Relaxed surfaces of Sr2Bi2O2Te3 (C2/m)

Miller indices refer to the conventional cell with roughly a = 14.6 Å, b = 4.3 Å, c = 9.8 Å, beta = 121.5°. A slab's termination, or an adsorbate's site, needn't be the most stable one. Unless it was free, the lattice is the bulk crystal's, which may come from another functional.

A (20-1) slab (4 Bi, 4 O, 4 Sr and 6 Te atoms), relaxed in r2SCAN+rVV10:
18
Lattice="4.206 0 0 2.103 8.4122 0 0 0 28.4854" pbc="T T F"
Te 4.206 6.678 7.568
Bi 2.103 8.342 8.95
Sr 2.103 4.914 9.732
Te 2.103 1.753 10.597
O 2.103 7.144 10.667
O 4.206 4.796 10.975
Sr 4.206 7.05 11.997
Bi 4.206 3.228 12.409
Te 2.103 4.841 14.021
Te 4.206 0.301 14.464
Bi 2.103 1.915 16.076
Sr 4.206 6.505 16.489
O 2.103 0.346 17.511
O 2.103 6.41 17.818
Te 4.206 3.389 17.888
Sr 4.206 0.228 18.753
Bi 2.103 5.212 19.535
Te 4.206 6.876 20.917

A (20-1) slab (6 Bi, 6 O, 6 Sr and 9 Te atoms), relaxed in r2SCAN+rVV10 with the first 11 atoms held:
27
Lattice="4.206 0 0 2.103 8.4122 0 0 0 35.203" pbc="T T F"
Te 2.103 4.87 14.068
Te 4.206 0.272 14.418
Bi 2.103 1.85 15.961
Sr 4.206 6.579 16.453
O 2.103 0.394 17.47
Te 4.206 3.428 17.601
O 2.103 6.462 17.733
Sr 4.206 0.277 18.75
Bi 2.103 5.006 19.242
Te 4.206 6.584 20.785
Te 2.103 1.986 21.135
Te 4.206 6.709 7.564
Bi 2.103 8.366 8.956
Sr 2.103 4.924 9.718
Te 2.103 1.771 10.62
O 2.103 7.152 10.66
O 4.206 4.813 10.966
Sr 4.206 7.057 11.978
Bi 4.206 3.275 12.426
Bi 4.206 3.581 22.777
Sr 2.103 8.211 23.225
O 4.206 2.043 24.237
O 4.206 8.116 24.543
Te 2.103 5.085 24.583
Sr 2.103 1.932 25.485
Bi 4.206 6.902 26.247
Te 4.206 0.147 27.639
